RbRaF6 (P3)

This crystal was built from RbRaF6 (Pm-3; itself a constructed crystal) by rearranging the Rb and Ra atoms into a pattern of space group P3.

Our DFT code relaxed the cell in r2SCAN, with our DFT code's soft PAW datasets, plane waves to 540 eV, Gaussian smearing of 0.1 eV.

Computing times, on virtual CPUs of a shared AMD EPYC server
Method | k-points | One run
r2SCAN (our DFT code) | 5×5×4 | 1.9 min on 2 CPUs
r2SCAN (VASP) | 5×5×4 | not given
r2SCAN+SOC (our DFT code) | 5×5×4 | 2.7 min on 4 CPUs
HSE06 (our DFT code) | 5×5×4 | 2.2 min on 16 CPUs
HISS (our DFT code) | 5×5×4 | 2.9 min on 16 CPUs
One run is the wall time to compute the 24-atom cell from scratch, at fixed geometry with those k-points, plus any analysis of its bands, orbitals and charges, which differs between methods.

An atom moved by 1.2 Å as the cell relaxed, so its bonds may not be those that it was built with. The density of states is a broadened average over interpolated bands, and can be 20% or more from the value at the Fermi level itself.

Property | r2SCAN
Formation energy (eV/atom) | −2.203
Volume per atom (Å³) | 17.57
Density of states within 0.4 eV of E_F (states/eV per atom) | 0.37

It has no band gap in r2SCAN, and the states at the Fermi level are mainly F p. It has none in HSE06 or HISS either. The machine-learned potential PET-MAD-S 1.6 has no result, as it relaxes the crystal to another structure.

data_RbRaF6
_symmetry_space_group_name_H-M 'P3'
_symmetry_Int_Tables_number 143
_cell_length_a 7.331
_cell_length_b 7.331
_cell_length_c 9.059
_cell_angle_alpha 90
_cell_angle_beta 90
_cell_angle_gamma 120
loop_
_atom_site_label
_atom_site_fract_x
_atom_site_fract_y
_atom_site_fract_z
F1 0.3954 0.0691 0.0959
F2 0.0526 0.4976 0.4684
F3 0.2845 0.1125 0.6928
F4 0.0811 0.614 0.9294
F5 0.2788 0.254 0.2304
F6 0.3921 0.3205 0.5861
Rb1 0 0 0.9952
Ra1 0.6667 0.3333 0.3087
Ra2 0.3333 0.6667 0.7068
Rb2 0.6667 0.3333 0.8715
Ra3 0.3333 0.6667 0.1693
Rb3 0 0 0.4395